Relaxed structures from a DFT study of Pd on Ti's site at the stacking fault on (001) in TiSi2 (Fddd)

They can include metastable forms and reference structures, such as a clean host or a free molecule. Learned potentials proposed many of the starting structures, and made any amorphous part.

A guest at one site (PdSi72Ti35), relaxed in r2SCAN:
108
Lattice="7.1151 4.1322 0 -7.1573 4.1322 0 -1.1788 -2.0661 25.6527" pbc="T T T"
Si 1.161 0.672 1.023
Ti -1.199 2.067 1.026
Ti 3.559 2.066 1.025
Si -3.561 3.457 1.023
Si 1.199 3.458 1.024
Si 5.955 3.457 1.023
Si -1.24 4.806 1.023
Si 3.516 4.807 1.023
Ti 1.158 6.199 1.023
Si 0.018 1.39 3.157
Si -2.418 2.74 3.158
Si 2.341 2.74 3.156
Ti -4.778 4.131 3.156
Ti -0.022 4.131 3.155
Ti 4.735 4.131 3.153
Si -2.38 5.524 3.157
Si 2.376 5.525 3.156
Si -0.059 6.872 3.157
Ti 0.002 0 5.289
Si -2.359 1.388 5.285
Si 2.398 1.39 5.287
Si -4.797 2.738 5.286
Si -0.038 2.739 5.286
Si 4.717 2.739 5.285
Ti -2.398 4.132 5.29
Ti 2.36 4.132 5.288
Si -0.001 5.521 5.285
Si -1.231 0.675 7.423
Ti -3.576 2.063 7.408
Ti 1.178 2.063 7.407
Si -5.923 3.453 7.423
Si -1.166 3.458 7.422
Si 3.592 3.453 7.424
Si -3.632 4.806 7.423
Si 1.129 4.809 7.423
Ti -1.22 6.199 7.406
Si 1.154 0.68 9.549
Si 1.212 3.449 9.548
Ti -1.192 2.073 9.573
Ti 3.556 2.058 9.575
Si -3.553 3.435 9.558
Si 5.967 3.448 9.561
Si -1.241 4.824 9.557
Si 3.511 4.809 9.562
Ti 1.162 6.197 9.582
Si 0.006 1.279 11.69
Si -2.415 2.768 11.698
Si 2.353 2.851 11.69
Ti -4.784 4.116 11.685
Ti -0.01 4.143 11.684
Ti 4.739 4.128 11.705
Si 2.367 5.429 11.712
Si -2.379 5.492 11.698
Si -0.048 6.965 11.709
Si -1.233 3.467 13.835
Si -3.568 4.802 13.833
Si -1.275 0.675 13.873
Ti -3.587 2.069 13.882
Pd 1.176 2.068 13.86
Si -5.943 3.301 13.869
Si 3.627 3.462 13.876
Si 1.139 4.965 13.867
Ti -1.217 6.203 13.881
Ti -0.019 0.001 16.006
Si -2.335 1.394 16.007
Si 2.455 1.406 16.016
Si -0.103 2.732 16.018
Si 4.688 2.744 16.006
Si -4.81 2.77 16.012
Ti -2.403 4.132 15.97
Ti 2.37 4.133 16.007
Si 0.006 5.499 16.01
Ti -2.38 0.001 18.146
Si -4.725 1.393 18.149
Si -7.195 2.743 18.149
Si -2.433 2.748 18.146
Si -2.369 5.521 18.145
Si 0.042 1.394 18.157
Si 2.313 2.738 18.157
Ti -4.788 4.134 18.16
Ti -0.013 4.134 18.161
Si -1.163 -0.672 20.28
Si -3.595 0.676 20.28
Si 1.158 0.673 20.292
Ti -5.959 2.066 20.272
Ti -1.204 2.067 20.28
Ti 3.558 2.065 20.281
Si -3.56 3.462 20.282
Si 1.197 3.462 20.292
Si -1.242 4.805 20.282
Si -1.216 0.676 22.412
Ti -3.576 2.067 22.414
Ti 1.18 2.068 22.421
Si -5.941 3.457 22.411
Si -1.179 3.46 22.413
Si 3.573 3.457 22.412
Si -3.622 4.806 22.413
Si 1.138 4.809 22.411
Ti -1.224 6.199 22.413
Ti -0.001 0 24.542
Si -2.359 1.393 24.546
Si 2.397 1.391 24.547
Si -4.796 2.74 24.546
Si -0.041 2.741 24.546
Si 4.717 2.741 24.546
Ti -2.4 4.132 24.545
Ti 2.357 4.132 24.542
Si -0.005 5.526 24.546

A guest at one site (PdSi72Ti35), relaxed in r2SCAN:
108
Lattice="7.1151 4.1322 0 -7.1573 4.1322 0 -1.1788 -2.0661 25.6527" pbc="T T T"
Si 1.162 0.674 1.023
Ti -1.198 2.066 1.023
Ti 3.559 2.067 1.023
Si -3.56 3.455 1.023
Si 1.197 3.457 1.022
Si 5.955 3.457 1.022
Si -1.239 4.808 1.022
Si 3.519 4.807 1.022
Ti 1.158 6.199 1.026
Si 0.018 1.391 3.155
Si -2.416 2.742 3.154
Si 2.341 2.739 3.154
Ti -4.779 4.131 3.151
Ti -0.021 4.132 3.15
Ti 4.736 4.13 3.152
Si -2.382 5.523 3.155
Si 2.375 5.522 3.155
Si -0.059 6.872 3.155
Ti 0.001 0.001 5.283
Si -2.36 1.388 5.283
Si 2.397 1.388 5.282
Si -4.796 2.741 5.282
Si -0.042 2.741 5.281
Si 4.718 2.741 5.283
Ti -2.399 4.132 5.286
Ti 2.358 4.131 5.285
Si -0.003 5.52 5.282
Si -1.23 0.673 7.416
Ti -3.58 2.064 7.403
Ti 1.177 2.065 7.4
Si -5.927 3.457 7.416
Si -1.168 3.456 7.418
Si 3.59 3.456 7.419
Si -3.633 4.805 7.421
Si 1.127 4.805 7.417
Ti -1.222 6.195 7.401
Si 1.151 0.688 9.549
Si 5.963 3.441 9.549
Ti -1.199 2.066 9.569
Ti 3.558 2.065 9.579
Si -3.551 3.437 9.557
Si 1.206 3.438 9.559
Si -1.246 4.82 9.559
Si 3.508 4.821 9.557
Ti 1.158 6.196 9.566
Si 0.023 1.312 11.696
Si -2.42 2.794 11.706
Si 2.336 2.798 11.708
Ti -4.784 4.137 11.686
Ti -0.021 4.131 11.699
Ti 4.741 4.123 11.686
Si -2.379 5.466 11.708
Si 2.377 5.468 11.707
Si -0.063 6.952 11.694
Si -1.215 0.794 13.84
Si -5.946 3.339 13.844
Ti -3.58 2.069 13.909
Ti 1.17 2.084 13.879
Si -1.193 3.381 13.859
Si 3.584 3.404 13.859
Si -3.631 4.862 13.857
Si 1.147 4.885 13.857
Ti -1.216 6.185 13.877
Pd -0.002 0.001 16.014
Si -2.424 1.391 16.033
Si 2.488 1.425 16.001
Si -4.738 2.745 16.033
Si 4.623 2.711 16.003
Si -0.039 2.841 15.994
Ti -2.406 4.135 16
Ti 2.357 4.13 16
Si -0.008 5.429 15.993
Ti -2.381 -0.015 18.166
Si -4.742 1.384 18.156
Si 0.063 1.432 18.152
Si -7.221 2.704 18.153
Si -2.415 2.75 18.157
Si 2.296 2.718 18.151
Ti -0.019 4.134 18.15
Ti -4.772 4.152 18.166
Si -2.338 5.55 18.15
Si -1.149 -0.664 20.293
Si -3.596 0.676 20.292
Si 1.151 0.668 20.292
Ti -5.95 2.074 20.275
Ti -1.207 2.06 20.277
Ti 3.557 2.066 20.269
Si -3.559 3.46 20.292
Si 1.199 3.463 20.287
Si -1.239 4.807 20.287
Si -1.223 0.677 22.422
Ti -3.576 2.067 22.415
Ti 1.182 2.068 22.417
Si -5.933 3.457 22.421
Si -1.177 3.456 22.414
Si 3.58 3.457 22.412
Si -3.62 4.809 22.412
Si 1.136 4.81 22.414
Ti -1.22 6.199 22.418
Ti 0 -0.001 24.549
Si -2.361 1.393 24.548
Si 2.396 1.392 24.547
Si -4.795 2.74 24.547
Si -0.038 2.739 24.548
Si 4.721 2.741 24.547
Ti -2.398 4.133 24.543
Ti 2.357 4.131 24.543
Si 0 5.527 24.548

A guest at one site (PdSi72Ti35), relaxed in r2SCAN:
108
Lattice="7.1151 4.1322 0 -7.1573 4.1322 0 -1.1788 -2.0661 25.6527" pbc="T T T"
Si 1.163 0.676 1.023
Ti -1.198 2.066 1.024
Ti 3.559 2.066 1.031
Si -3.561 3.455 1.023
Si 1.199 3.456 1.024
Si 5.953 3.455 1.024
Si -1.242 4.807 1.024
Si 3.517 4.808 1.023
Ti 1.156 6.198 1.024
Si 0.018 1.391 3.156
Si -2.415 2.74 3.157
Si 2.341 2.741 3.156
Ti -4.779 4.132 3.152
Ti -0.022 4.131 3.153
Ti 4.735 4.131 3.151
Si -2.384 5.522 3.156
Si 2.372 5.524 3.156
Si -0.059 6.873 3.156
Ti 0 -0.001 5.286
Si -2.362 1.388 5.283
Si 2.397 1.388 5.284
Si -4.797 2.74 5.283
Si -0.039 2.741 5.284
Si 4.716 2.742 5.283
Ti -2.4 4.132 5.284
Ti 2.357 4.133 5.284
Si -0.003 5.52 5.283
Si -1.232 0.673 7.419
Ti -3.579 2.066 7.404
Ti 1.177 2.064 7.404
Si -5.926 3.457 7.419
Si -1.169 3.458 7.419
Si 3.588 3.459 7.419
Si -3.632 4.805 7.419
Si 1.127 4.804 7.419
Ti -1.223 6.198 7.401
Si 1.151 0.688 9.558
Ti -1.199 2.066 9.569
Ti 3.557 2.067 9.569
Si -3.55 3.442 9.558
Si 1.206 3.439 9.556
Si 5.965 3.439 9.557
Si -1.252 4.822 9.557
Si 3.509 4.822 9.557
Ti 1.159 6.197 9.57
Si 0.018 1.33 11.708
Si -2.418 2.802 11.707
Si 2.338 2.801 11.712
Ti -4.779 4.13 11.685
Ti -0.019 4.133 11.684
Ti 4.734 4.131 11.685
Si -2.379 5.466 11.71
Si 2.377 5.463 11.712
Si -0.063 6.93 11.709
Si -5.948 3.391 13.848
Si -3.611 4.876 13.846
Si -1.217 0.732 13.852
Ti -3.572 2.078 13.885
Ti 1.169 2.058 13.886
Si -1.187 3.4 13.852
Si 3.562 3.39 13.864
Si 1.151 4.873 13.862
Ti -1.223 6.201 13.894
Ti -0.008 -0.009 15.992
Si -2.367 1.359 15.998
Si 2.456 1.418 15.988
Si -4.856 2.717 15.988
Si 4.681 2.733 16.01
Si -0.037 2.779 15.998
Ti -2.395 4.143 15.993
Ti 2.355 4.133 16.037
Si 0.033 5.535 16.008
Si -0.031 1.423 18.115
Si -2.365 2.714 18.116
Pd -4.779 4.132 18.147
Si -2.285 5.573 18.149
Ti -2.374 -0.005 18.164
Si -4.737 1.322 18.18
Si -7.269 2.694 18.15
Si 2.34 2.812 18.181
Ti -0.02 4.141 18.164
Si -1.12 -0.66 20.286
Si -3.577 0.683 20.293
Si 1.108 0.657 20.286
Ti -5.97 2.07 20.29
Ti -1.2 2.065 20.252
Ti 3.572 2.06 20.291
Si -3.505 3.479 20.286
Si 1.181 3.45 20.293
Si -1.277 4.795 20.283
Si -1.223 0.679 22.413
Ti -3.588 2.063 22.41
Ti 1.192 2.071 22.412
Si -5.922 3.464 22.423
Si -1.175 3.455 22.413
Si 3.579 3.456 22.424
Si -3.632 4.801 22.424
Si 1.135 4.809 22.424
Ti -1.219 6.198 22.404
Ti -0.001 -0.001 24.545
Si -2.358 1.397 24.546
Si -0.04 2.735 24.546
Si 4.722 2.738 24.547
Ti -2.398 4.131 24.546
Ti 2.357 4.131 24.542
Si -0.004 5.527 24.547
Si 2.398 1.398 24.556
Si -4.798 2.734 24.555

A guest at one site (PdSi72Ti35), relaxed in r2SCAN:
108
Lattice="7.1151 4.1322 0 -7.1573 4.1322 0 -1.1788 -2.0661 25.6527" pbc="T T T"
Si 1.155 0.678 1.033
Ti -1.2 2.066 1.011
Ti 3.548 2.061 1.022
Si -3.556 3.453 1.034
Si 1.213 3.461 1.033
Si 5.96 3.453 1.024
Si -1.246 4.811 1.025
Si 3.504 4.801 1.033
Ti 1.17 6.203 1.023
Ti -4.78 4.13 3.15
Si 0.014 1.394 3.155
Si -2.414 2.737 3.156
Si 2.34 2.734 3.166
Ti -0.023 4.131 3.154
Ti 4.737 4.13 3.155
Si -2.383 5.528 3.157
Si 2.376 5.528 3.167
Si -0.058 6.867 3.157
Ti -0.001 -0.001 5.285
Si -2.361 1.385 5.285
Si 2.398 1.385 5.283
Si -4.797 2.743 5.284
Si -0.037 2.743 5.284
Si 4.715 2.74 5.285
Ti -2.397 4.131 5.285
Ti 2.359 4.131 5.292
Si 0 5.519 5.285
Si -1.231 0.671 7.419
Ti -3.579 2.063 7.4
Ti 1.179 2.064 7.4
Si -5.929 3.457 7.418
Si -1.168 3.457 7.419
Si 3.59 3.455 7.419
Si -3.628 4.804 7.419
Si 1.127 4.805 7.419
Ti -1.221 6.196 7.402
Si 1.151 0.687 9.555
Ti -1.198 2.064 9.567
Ti 3.56 2.064 9.566
Si -3.551 3.437 9.556
Si 1.207 3.436 9.555
Si 5.967 3.438 9.556
Si -1.246 4.822 9.557
Si 3.511 4.822 9.556
Ti 1.159 6.198 9.565
Si 0.018 1.328 11.706
Si -2.416 2.799 11.706
Si 2.343 2.801 11.704
Ti -4.778 4.131 11.683
Ti -0.019 4.13 11.683
Ti 4.738 4.131 11.682
Si -2.381 5.464 11.706
Si 2.374 5.464 11.707
Si -0.056 6.932 11.705
Si -1.215 0.739 13.856
Ti -3.581 2.066 13.883
Ti 1.178 2.069 13.877
Si -5.942 3.397 13.857
Si -1.186 3.396 13.859
Si 3.57 3.394 13.856
Si -3.616 4.871 13.857
Si 1.14 4.871 13.856
Ti -1.221 6.203 13.882
Ti -0.003 -0.001 15.997
Si -2.35 1.372 16.009
Si 2.409 1.372 16
Si -4.816 2.761 16.01
Si -0.053 2.766 16.001
Si 4.705 2.766 16.01
Ti -2.402 4.134 16.001
Ti 2.357 4.136 15.996
Si 0.014 5.51 16.01
Si -4.731 1.401 18.148
Si 0.045 1.405 18.139
Si -7.185 2.734 18.148
Si -2.431 2.736 18.137
Si 2.312 2.732 18.138
Si -2.371 5.532 18.136
Ti -2.379 0.003 18.179
Ti -4.768 4.143 18.171
Ti -0.031 4.126 18.171
Si -1.126 -0.651 20.283
Si 1.113 0.64 20.277
Si -3.631 0.655 20.284
Ti -5.959 2.067 20.314
Ti -1.205 2.053 20.274
Ti 3.561 2.081 20.275
Si -3.57 3.447 20.275
Si 1.243 3.495 20.277
Si -1.231 4.824 20.274
Si -1.302 0.627 22.415
Ti -3.575 2.065 22.418
Pd 1.178 2.068 22.425
Si -5.943 3.391 22.445
Si -1.242 3.49 22.383
Si 3.659 3.507 22.414
Si -3.556 4.778 22.383
Si 1.144 4.875 22.444
Ti -1.221 6.203 22.418
Si -2.326 1.409 24.548
Si 4.684 2.724 24.547
Ti -2.401 4.131 24.515
Ti -0.016 0.002 24.554
Si 2.452 1.41 24.556
Si -4.782 2.745 24.557
Si -0.095 2.723 24.556
Ti 2.372 4.129 24.554
Si -0.016 5.519 24.556

A guest at one site (PdSi72Ti35), relaxed in r2SCAN:
108
Lattice="7.1151 4.1322 0 -7.1573 4.1322 0 -1.1788 -2.0661 25.6527" pbc="T T T"
Si 1.119 0.637 1.032
Ti -1.205 2.051 1.034
Ti 3.565 2.081 1.035
Si -3.57 3.446 1.033
Si 1.24 3.496 1.032
Si 5.987 3.478 1.023
Si -1.228 4.817 1.033
Si 3.486 4.785 1.023
Ti 1.159 6.199 0.996
Ti -4.77 4.138 3.149
Ti -0.031 4.124 3.149
Ti 4.735 4.13 3.137
Si 0.027 1.4 3.166
Si -2.416 2.735 3.167
Si 2.331 2.728 3.165
Si -2.383 5.527 3.167
Si 2.374 5.53 3.158
Si -0.059 6.866 3.157
Ti 0 -0.003 5.288
Si -2.358 1.382 5.282
Si 2.403 1.385 5.293
Si -4.803 2.742 5.285
Si -0.046 2.742 5.293
Si 4.715 2.744 5.283
Ti -2.399 4.131 5.284
Ti 2.358 4.132 5.287
Si 0.002 5.517 5.285
Si -1.228 0.672 7.421
Ti -3.579 2.062 7.401
Ti 1.178 2.063 7.407
Si -5.925 3.459 7.422
Si -1.17 3.458 7.42
Si 3.585 3.456 7.42
Si -3.63 4.803 7.421
Si 1.126 4.802 7.422
Ti -1.221 6.197 7.401
Si 1.153 0.689 9.558
Ti -1.198 2.063 9.566
Ti 3.558 2.066 9.567
Si -3.554 3.433 9.557
Si 1.208 3.438 9.557
Si 5.964 3.437 9.557
Si -1.244 4.824 9.557
Si 3.509 4.821 9.557
Ti 1.159 6.196 9.57
Si 0.019 1.331 11.708
Si -2.414 2.799 11.706
Si 2.342 2.801 11.708
Ti -4.778 4.129 11.682
Ti -0.02 4.132 11.681
Ti 4.737 4.13 11.682
Si -2.383 5.463 11.708
Si 2.375 5.46 11.71
Si -0.058 6.933 11.708
Si -1.218 0.739 13.856
Ti -3.58 2.069 13.882
Ti 1.177 2.069 13.885
Si -5.942 3.398 13.858
Si -1.186 3.398 13.858
Si 3.572 3.399 13.859
Si -3.618 4.868 13.857
Si 1.141 4.867 13.857
Ti -1.223 6.201 13.884
Ti -0.003 0.002 15.992
Si -2.35 1.377 16.008
Si 2.402 1.375 16.009
Si -4.809 2.763 16.008
Si -0.052 2.763 16.009
Si 4.71 2.764 16.008
Ti -2.403 4.134 15.999
Ti 2.357 4.134 15.998
Si 0.005 5.506 16.008
Si -4.725 1.401 18.147
Si 0.033 1.401 18.137
Si -7.192 2.735 18.136
Si -2.433 2.735 18.147
Si 2.328 2.738 18.148
Si -2.37 5.531 18.148
Ti -2.38 0.003 18.164
Ti -4.778 4.134 18.165
Ti -0.02 4.135 18.167
Si -1.145 -0.669 20.274
Si -3.603 0.684 20.284
Si 1.143 0.674 20.274
Ti -5.97 2.063 20.285
Ti -1.19 2.07 20.287
Ti 3.557 2.068 20.297
Si -3.553 3.453 20.284
Si 1.204 3.455 20.274
Si -1.245 4.814 20.274
Si -1.273 0.658 22.405
Ti -3.576 2.069 22.447
Ti 1.196 2.065 22.408
Si -5.882 3.476 22.405
Si -1.198 3.454 22.402
Si 3.61 3.474 22.413
Si -3.652 4.791 22.412
Si 1.156 4.813 22.403
Ti -1.235 6.204 22.407
Pd 0.002 -0.001 24.548
Si 2.481 1.44 24.546
Si 4.636 2.694 24.546
Si -0.035 2.809 24.516
Ti -2.401 4.133 24.544
Ti 2.358 4.131 24.544
Si -0.007 5.457 24.517
Si -2.422 1.42 24.577
Si -4.735 2.711 24.576
